Relaxed structures from a DFT study of interstitial H at the 90° Shockley partial in Ge (Fd-3m)

They can include metastable forms and reference structures, such as a clean host or a free molecule. Learned potentials proposed many of the starting structures, and made any amorphous part.

The defect in the dipole's cell (Ge576H, charge -1), relaxed in r2SCAN:
577
Lattice="19.6782 -19.7375 0.0104 21.9969 19.7375 -0.0297 0 0 16.0607" pbc="T T T"
Ge 20.504 -16.867 0.018
Ge 22.784 -16.027 0.014
Ge 15.737 -13.574 0.014
Ge 22.693 -13.569 0.01
Ge 18.055 -12.745 0.015
Ge 24.972 -12.701 0.007
Ge 11.002 -10.279 0.005
Ge 18.023 -10.278 0.01
Ge 24.947 -10.259 0.003
Ge 20.344 -9.457 0.007
Ge 20.375 -6.994 0.007
Ge 27.267 -7.001 -0.007
Ge 15.734 -6.163 0.002
Ge 22.699 -6.169 0.003
Ge 29.573 -6.201 0.016
Ge 8.613 -6.144 0.007
Ge 29.607 -3.76 0.023
Ge 36.324 -3.78 -0.009
Ge 15.836 -3.693 0.002
Ge 22.804 -3.707 0.003
Ge 3.835 -2.881 0.019
Ge 18.208 -2.883 0.001
Ge 25.136 -2.882 -0.006
Ge 18.521 -0.429 0.008
Ge 38.361 -0.426 0
Ge 1.131 0.405 0.042
Ge 35.523 2.838 0.002
Ge 7.675 2.914 -0.006
Ge 21.151 2.867 0
Ge 14.359 3.018 0.016
Ge 30.614 3.584 0.038
Ge 23.499 3.697 -0.002
Ge 37.836 3.696 0.005
Ge 16.662 3.764 0.003
Ge 30.646 6.089 0.008
Ge 16.722 6.201 0.005
Ge 23.609 6.159 -0.003
Ge 19.027 7.006 -0.003
Ge 25.951 6.97 0
Ge 25.983 9.44 -0.003
Ge 12.161 9.459 -0.015
Ge 19.049 9.454 -0.001
Ge 14.46 10.26 0.023
Ge 21.355 10.276 -0.01
Ge 28.316 10.258 0.008
Ge 21.319 12.731 -0.011
Ge 28.291 12.736 -0.005
Ge 16.721 13.519 -0.011
Ge 23.623 13.561 -0.012
Ge 23.53 16.021 -0.011
Ge 18.902 16.838 -0.001
Ge 31.912 -2.998 0.149
Ge 3.499 -0.417 0.082
Ge 7.955 0.446 0.071
Ge 14.435 12.694 0.058
Ge 13.926 0.64 0.274
Ge 32.464 -0.659 0.649
Ge 11.607 0.647 1.305
Ge 34.762 -0.638 1.648
Ge 11.044 3 1.841
Ge 12.199 -6.085 1.942
Ge 12.236 -3.58 1.874
Ge 28.805 -0.459 1.95
Ge 24.335 0.402 1.936
Ge 8.717 7.066 1.936
Ge 17.05 -16.912 2.021
Ge 19.332 -16.038 2.027
Ge 19.23 -13.578 2.02
Ge 26.126 -13.531 1.998
Ge 14.507 -12.798 2.018
Ge 21.531 -12.744 2.016
Ge 14.505 -10.302 2.011
Ge 21.501 -10.286 2.011
Ge 28.38 -10.25 1.981
Ge 16.843 -9.468 2.019
Ge 30.693 -9.492 2.001
Ge 9.836 -9.433 2.022
Ge 23.804 -9.447 2.012
Ge 30.688 -7.073 2.009
Ge 16.877 -6.988 2.022
Ge 23.833 -6.995 2.01
Ge 9.843 -6.925 2.011
Ge 19.222 -6.175 2.017
Ge 26.142 -6.175 2.002
Ge 5.037 -3.69 2.035
Ge 19.328 -3.707 2.02
Ge 26.234 -3.722 2.004
Ge 35.237 -3.002 2.033
Ge 21.676 -2.879 2.008
Ge 28.545 -2.919 2.037
Ge 7.358 -2.828 2.043
Ge 14.68 -2.819 1.987
Ge 21.964 -0.424 1.989
Ge 17.492 0.421 2.038
Ge 4.266 2.88 2.015
Ge 17.719 2.879 2.014
Ge 24.657 2.855 1.993
Ge 27.052 3.639 1.987
Ge 34.151 3.609 1.969
Ge 20.041 3.704 2.009
Ge 6.51 3.764 1.98
Ge 13.273 3.898 1.997
Ge 27.129 6.122 1.995
Ge 34.146 6.104 1.965
Ge 20.146 6.162 2.005
Ge 13.3 6.303 2.01
Ge 29.491 6.917 2.037
Ge 15.609 7.037 2.013
Ge 22.467 6.99 2.004
Ge 29.507 9.423 2.014
Ge 15.613 9.464 2.024
Ge 22.501 9.452 2.003
Ge 17.906 10.282 2.006
Ge 24.822 10.277 2.001
Ge 17.869 12.725 2.006
Ge 24.796 12.744 2
Ge 20.16 13.548 1.996
Ge 27.117 13.578 2.002
Ge 20.063 15.99 2.002
Ge 22.337 16.842 1.989
Ge 22 19.303 2
Ge 32.974 -6.268 2.104
Ge 15.179 -0.387 2.084
Ge 4.674 0.428 2.089
Ge 39.332 0.353 2.097
Ge 31.711 2.763 2.107
Ge 32.964 -3.841 2.167
Ge 7.089 -0.357 2.196
Ge 31.094 0.346 2.409
Ge 11.743 -0.359 3.608
Ge 34.833 0.598 3.77
H 33.31 1.019 3.807
Ge 11.133 -2.767 3.909
Ge 27.659 0.372 3.93
Ge 9.888 3.853 3.862
Ge 9.875 6.277 3.92
Ge 20.513 -16.872 4.032
Ge 22.788 -16.021 4.032
Ge 15.716 -13.623 4.021
Ge 22.69 -13.57 4.023
Ge 18.036 -12.771 4.023
Ge 24.976 -12.735 4.016
Ge 11.002 -10.298 4.026
Ge 18.017 -10.301 4.021
Ge 24.94 -10.291 4.014
Ge 20.339 -9.473 4.019
Ge 27.232 -9.469 3.996
Ge 13.335 -9.433 4.008
Ge 20.375 -7.009 4.018
Ge 27.235 -7.042 4.008
Ge 13.352 -6.927 3.985
Ge 29.545 -6.306 4.011
Ge 22.695 -6.174 4.016
Ge 8.683 -6.056 4.03
Ge 15.715 -6.135 4.026
Ge 29.571 -3.9 4.024
Ge 36.417 -3.752 4.038
Ge 15.79 -3.652 4.034
Ge 22.8 -3.716 4.012
Ge 8.672 -3.535 4.023
Ge 3.802 -2.891 4.031
Ge 18.184 -2.867 4.029
Ge 25.122 -2.89 4.007
Ge 3.477 -0.427 4.035
Ge 25.346 -0.432 3.982
Ge 37.959 -0.448 3.995
Ge 1.147 0.401 4.012
Ge 20.872 0.413 4.032
Ge 28.163 2.804 4.033
Ge 14.295 2.907 3.981
Ge 21.165 2.868 4.013
Ge 35.446 2.939 3.957
Ge 7.624 3.013 4.014
Ge 37.823 3.634 3.989
Ge 16.607 3.711 4.017
Ge 23.514 3.694 4.002
Ge 16.699 6.165 4.019
Ge 23.622 6.162 4.005
Ge 32.993 6.934 4.007
Ge 19.009 6.984 4.011
Ge 25.968 6.975 4
Ge 12.162 7.074 4.013
Ge 19.038 9.436 4.01
Ge 12.157 9.493 4.02
Ge 26.002 9.456 4.003
Ge 14.469 10.252 4.039
Ge 21.343 10.267 4.011
Ge 28.341 10.292 4.012
Ge 21.309 12.722 4.008
Ge 28.338 12.79 4.005
Ge 16.727 13.539 4.02
Ge 23.611 13.551 4.006
Ge 23.505 16.008 4.001
Ge 18.985 16.902 4.007
Ge 18.501 -0.413 4.086
Ge 14.037 0.444 4.063
Ge 30.609 3.561 4.149
Ge 30.645 6.071 4.079
Ge 14.458 12.675 4.074
Ge 31.795 -2.99 4.186
Ge 8.055 0.624 4.3
Ge 31.212 -0.638 4.738
Ge 10.363 0.639 5.343
Ge 28.899 -0.655 5.75
Ge 39.371 0.348 5.877
Ge 10.924 2.981 5.87
Ge 17.027 -16.924 6.036
Ge 19.315 -16.05 6.035
Ge 19.221 -13.587 6.032
Ge 26.124 -13.515 6.038
Ge 14.55 -12.751 6.025
Ge 21.524 -12.754 6.031
Ge 14.527 -10.271 6.011
Ge 21.491 -10.296 6.029
Ge 28.388 -10.259 5.999
Ge 16.86 -9.454 6.024
Ge 23.794 -9.466 6.021
Ge 30.687 -9.458 6.035
Ge 9.835 -9.441 6.037
Ge 16.892 -6.984 6.021
Ge 23.815 -7.019 6.024
Ge 30.684 -7.037 6.042
Ge 9.843 -6.937 6.034
Ge 19.233 -6.173 6.024
Ge 26.119 -6.212 6.016
Ge 12.193 -6.094 6.009
Ge 26.178 -3.777 6.02
Ge 5.019 -3.713 6.028
Ge 19.343 -3.711 6.023
Ge 12.223 -3.59 5.984
Ge 28.478 -3.032 6.007
Ge 21.69 -2.879 6.021
Ge 35.195 -2.916 5.998
Ge 7.32 -2.824 6.019
Ge 34.867 -0.456 5.951
Ge 21.984 -0.426 6.033
Ge 24.318 0.417 6.012
Ge 4.271 2.892 6.028
Ge 17.705 2.872 6.027
Ge 24.635 2.871 6.02
Ge 13.234 3.743 5.997
Ge 20.037 3.696 6.018
Ge 27.008 3.68 6.018
Ge 34.289 3.704 6.023
Ge 6.52 3.788 6.042
Ge 13.269 6.189 6.005
Ge 20.143 6.159 6.019
Ge 27.111 6.15 6.02
Ge 34.215 6.167 6.024
Ge 8.733 7.045 5.955
Ge 15.575 6.992 6.027
Ge 22.469 6.98 6.015
Ge 15.596 9.432 6.043
Ge 22.5 9.442 6.016
Ge 29.497 9.448 6.029
Ge 17.898 10.251 6.019
Ge 24.822 10.262 6.014
Ge 17.874 12.693 6.011
Ge 24.79 12.729 6.01
Ge 20.16 13.544 6.021
Ge 27.109 13.559 6.012
Ge 20.073 15.991 6.007
Ge 22.35 16.844 6.017
Ge 22.057 19.312 6.004
Ge 32.982 -6.256 6.084
Ge 32.97 -3.831 6.134
Ge 14.635 -2.817 6.067
Ge 6.806 -0.386 6.128
Ge 4.502 0.424 6.069
Ge 17.321 0.427 6.095
Ge 31.986 2.783 6.144
Ge 29.465 6.959 6.051
Ge 14.895 -0.349 6.203
Ge 32.584 0.368 6.496
Ge 10.232 -0.391 7.62
Ge 27.941 0.34 7.85
Ge 10.854 -2.804 7.916
Ge 36.061 0.393 7.885
Ge 9.891 3.84 7.911
Ge 20.508 -16.866 8.046
Ge 22.787 -16.025 8.045
Ge 15.737 -13.577 8.037
Ge 22.695 -13.567 8.038
Ge 18.054 -12.746 8.04
Ge 24.974 -12.698 8.036
Ge 11.003 -10.287 8.05
Ge 18.022 -10.278 8.038
Ge 24.949 -10.256 8.032
Ge 13.346 -9.459 8.022
Ge 20.344 -9.457 8.036
Ge 27.25 -9.436 8.007
Ge 13.379 -6.97 8
Ge 20.375 -6.994 8.037
Ge 27.271 -6.996 8.023
Ge 15.733 -6.164 8.031
Ge 22.699 -6.169 8.033
Ge 29.578 -6.193 8.045
Ge 8.613 -6.143 8.04
Ge 36.33 -3.782 8.001
Ge 8.53 -3.667 8.028
Ge 15.836 -3.694 8.032
Ge 22.805 -3.706 8.034
Ge 18.208 -2.883 8.031
Ge 25.136 -2.882 8.024
Ge 18.522 -0.429 8.038
Ge 25.518 -0.436 7.957
Ge 38.375 -0.428 7.957
Ge 20.855 0.415 8.018
Ge 28.208 2.808 7.985
Ge 35.523 2.827 8.01
Ge 7.675 2.915 8.025
Ge 21.152 2.868 8.03
Ge 14.359 3.019 8.046
Ge 23.499 3.697 8.029
Ge 37.834 3.694 8.012
Ge 16.661 3.765 8.032
Ge 30.646 6.088 8.046
Ge 16.721 6.201 8.035
Ge 23.609 6.159 8.029
Ge 9.867 6.262 7.964
Ge 12.165 7.038 8.007
Ge 19.027 7.007 8.028
Ge 25.952 6.969 8.03
Ge 32.989 6.951 8.026
Ge 25.983 9.439 8.028
Ge 12.162 9.46 8.014
Ge 19.048 9.455 8.03
Ge 21.355 10.274 8.027
Ge 28.316 10.258 8.039
Ge 21.321 12.728 8.026
Ge 28.291 12.737 8.026
Ge 16.724 13.518 8.008
Ge 23.624 13.559 8.022
Ge 23.532 16.019 8.02
Ge 18.908 16.836 8.005
Ge 29.618 -3.747 8.052
Ge 3.837 -2.882 8.056
Ge 3.511 -0.417 8.124
Ge 1.152 0.408 8.07
Ge 7.953 0.446 8.102
Ge 30.619 3.584 8.067
Ge 14.46 10.26 8.05
Ge 14.437 12.694 8.082
Ge 31.93 -2.986 8.184
Ge 13.926 0.641 8.304
Ge 32.461 -0.646 8.749
Ge 11.607 0.648 9.335
Ge 34.802 -0.62 9.724
Ge 12.237 -3.579 9.904
Ge 11.045 3.001 9.871
Ge 17.044 -16.863 10.048
Ge 19.234 -13.566 10.047
Ge 26.126 -13.53 10.028
Ge 14.506 -12.804 10.044
Ge 21.537 -12.739 10.044
Ge 14.502 -10.306 10.039
Ge 21.504 -10.281 10.041
Ge 28.38 -10.25 10.011
Ge 16.842 -9.471 10.048
Ge 30.693 -9.494 10.03
Ge 23.807 -9.444 10.041
Ge 30.688 -7.075 10.037
Ge 23.835 -6.992 10.04
Ge 9.844 -6.923 10.043
Ge 19.221 -6.176 10.047
Ge 26.145 -6.173 10.032
Ge 12.2 -6.085 9.973
Ge 26.238 -3.719 10.033
Ge 35.227 -3.01 10.032
Ge 21.676 -2.88 10.038
Ge 14.681 -2.819 10.017
Ge 28.8 -0.452 9.99
Ge 21.965 -0.424 10.019
Ge 24.337 0.401 9.966
Ge 39.367 0.41 10.013
Ge 4.268 2.882 10.046
Ge 17.718 2.88 10.044
Ge 24.656 2.854 10.023
Ge 34.172 3.524 10.018
Ge 27.051 3.64 10.018
Ge 20.04 3.704 10.04
Ge 6.512 3.765 10.011
Ge 13.274 3.898 10.027
Ge 34.158 6.05 10.017
Ge 27.127 6.123 10.027
Ge 20.145 6.162 10.036
Ge 13.3 6.303 10.039
Ge 15.61 7.037 10.042
Ge 22.466 6.989 10.036
Ge 8.717 7.066 9.967
Ge 22.501 9.45 10.037
Ge 29.506 9.426 10.045
Ge 17.904 10.286 10.037
Ge 24.822 10.276 10.033
Ge 17.865 12.731 10.033
Ge 24.798 12.743 10.032
Ge 20.156 13.555 10.03
Ge 27.118 13.578 10.035
Ge 20.052 16.006 10.018
Ge 22.334 16.843 10.022
Ge 22.022 19.307 10.032
Ge 19.34 -16.024 10.052
Ge 9.836 -9.431 10.057
Ge 16.876 -6.99 10.051
Ge 32.976 -6.28 10.132
Ge 5.039 -3.691 10.067
Ge 19.327 -3.707 10.05
Ge 28.551 -2.915 10.069
Ge 7.36 -2.826 10.075
Ge 15.179 -0.387 10.114
Ge 4.683 0.432 10.125
Ge 17.492 0.422 10.068
Ge 31.707 2.758 10.143
Ge 29.488 6.921 10.068
Ge 15.613 9.464 10.053
Ge 32.964 -3.857 10.192
Ge 7.094 -0.355 10.231
Ge 31.087 0.351 10.468
Ge 11.744 -0.358 11.638
Ge 35.765 0.35 11.84
Ge 11.134 -2.767 11.94
Ge 9.89 3.853 11.893
Ge 15.727 -13.591 12.049
Ge 24.978 -12.733 12.046
Ge 24.94 -10.289 12.044
Ge 20.344 -9.467 12.049
Ge 27.233 -9.469 12.027
Ge 13.336 -9.434 12.038
Ge 20.377 -7.005 12.048
Ge 27.236 -7.042 12.038
Ge 13.353 -6.928 12.015
Ge 29.546 -6.308 12.041
Ge 22.697 -6.172 12.046
Ge 22.802 -3.714 12.041
Ge 25.123 -2.89 12.036
Ge 25.345 -0.432 12.015
Ge 38.184 -0.438 11.974
Ge 1.149 0.417 12.044
Ge 27.659 0.376 11.97
Ge 35.488 2.822 12.001
Ge 14.295 2.908 12.011
Ge 21.163 2.867 12.043
Ge 7.626 3.013 12.045
Ge 16.607 3.712 12.047
Ge 23.512 3.692 12.031
Ge 37.813 3.678 12.018
Ge 16.699 6.166 12.049
Ge 23.621 6.159 12.036
Ge 9.875 6.276 11.951
Ge 32.998 6.923 12.036
Ge 19.008 6.986 12.042
Ge 25.965 6.975 12.031
Ge 12.162 7.072 12.044
Ge 19.036 9.439 12.041
Ge 26.002 9.455 12.034
Ge 21.341 10.269 12.042
Ge 28.34 10.294 12.043
Ge 21.306 12.727 12.04
Ge 28.34 12.79 12.036
Ge 23.61 13.551 12.036
Ge 23.503 16.009 12.031
Ge 18.907 16.846 12.031
Ge 20.512 -16.858 12.061
Ge 22.791 -16.016 12.062
Ge 22.691 -13.566 12.053
Ge 18.049 -12.758 12.053
Ge 11.006 -10.304 12.055
Ge 18.022 -10.291 12.051
Ge 8.683 -6.051 12.06
Ge 15.715 -6.136 12.057
Ge 29.572 -3.903 12.055
Ge 36.335 -3.763 12.072
Ge 15.79 -3.653 12.064
Ge 8.674 -3.532 12.053
Ge 3.802 -2.89 12.062
Ge 18.184 -2.868 12.059
Ge 3.479 -0.425 12.068
Ge 18.5 -0.414 12.115
Ge 14.038 0.445 12.093
Ge 20.871 0.412 12.062
Ge 28.162 2.808 12.065
Ge 30.643 6.079 12.108
Ge 12.155 9.491 12.05
Ge 14.469 10.245 12.07
Ge 14.453 12.666 12.105
Ge 16.721 13.531 12.053
Ge 31.801 -3.004 12.211
Ge 30.608 3.574 12.178
Ge 8.061 0.626 12.332
Ge 31.224 -0.653 12.755
Ge 10.367 0.64 13.374
Ge 28.908 -0.651 13.783
Ge 10.926 2.982 13.901
Ge 14.528 -10.27 14.044
Ge 28.386 -10.261 14.03
Ge 26.121 -6.211 14.046
Ge 12.194 -6.094 14.039
Ge 26.18 -3.774 14.049
Ge 12.224 -3.59 14.015
Ge 28.482 -3.031 14.037
Ge 7.321 -2.824 14.049
Ge 34.892 -0.44 13.971
Ge 24.314 0.417 14.043
Ge 39.348 0.401 13.995
Ge 24.632 2.87 14.05
Ge 13.235 3.744 14.028
Ge 20.036 3.696 14.048
Ge 27.004 3.681 14.048
Ge 34.313 3.665 14.047
Ge 34.227 6.142 14.039
Ge 13.269 6.189 14.036
Ge 20.142 6.158 14.048
Ge 27.108 6.152 14.049
Ge 8.733 7.044 13.986
Ge 22.468 6.978 14.044
Ge 22.5 9.44 14.044
Ge 24.822 10.262 14.043
Ge 17.868 12.698 14.049
Ge 24.791 12.729 14.04
Ge 20.151 13.557 14.047
Ge 27.109 13.559 14.041
Ge 20.057 16.016 14.049
Ge 22.341 16.848 14.042
Ge 22.042 19.316 14.019
Ge 17.016 -16.872 14.066
Ge 19.321 -16.038 14.069
Ge 19.223 -13.577 14.065
Ge 26.124 -13.515 14.069
Ge 21.528 -12.751 14.063
Ge 14.554 -12.749 14.058
Ge 21.492 -10.293 14.06
Ge 16.861 -9.454 14.056
Ge 23.795 -9.464 14.052
Ge 30.686 -9.462 14.066
Ge 9.834 -9.435 14.059
Ge 16.892 -6.984 14.052
Ge 23.816 -7.016 14.054
Ge 30.682 -7.042 14.073
Ge 9.843 -6.933 14.06
Ge 32.981 -6.265 14.116
Ge 19.234 -6.173 14.054
Ge 5.02 -3.712 14.058
Ge 19.343 -3.711 14.053
Ge 21.689 -2.879 14.051
Ge 35.173 -2.911 14.063
Ge 14.635 -2.818 14.098
Ge 21.981 -0.426 14.063
Ge 4.505 0.427 14.099
Ge 17.32 0.427 14.125
Ge 4.271 2.894 14.059
Ge 17.705 2.872 14.058
Ge 6.521 3.788 14.072
Ge 15.576 6.992 14.059
Ge 29.462 6.962 14.08
Ge 15.596 9.432 14.076
Ge 29.497 9.451 14.058
Ge 17.896 10.254 14.05
Ge 32.957 -3.843 14.17
Ge 6.809 -0.386 14.157
Ge 14.895 -0.349 14.233
Ge 31.987 2.801 14.167
Ge 32.604 0.387 14.452
Ge 10.233 -0.392 15.651
Ge 10.854 -2.805 15.946
Ge 27.935 0.339 15.881
Ge 36.053 0.403 15.94
Ge 9.891 3.84 15.942
Ge 27.248 -9.44 16.038
Ge 13.379 -6.969 16.031
Ge 25.513 -0.437 15.986
Ge 20.854 0.415 16.049
Ge 28.204 2.808 16.011
Ge 9.867 6.262 15.995
Ge 12.165 7.038 16.038
Ge 32.986 6.962 16.029
Ge 13.346 -9.458 16.054
Ge 8.53 -3.668 16.058
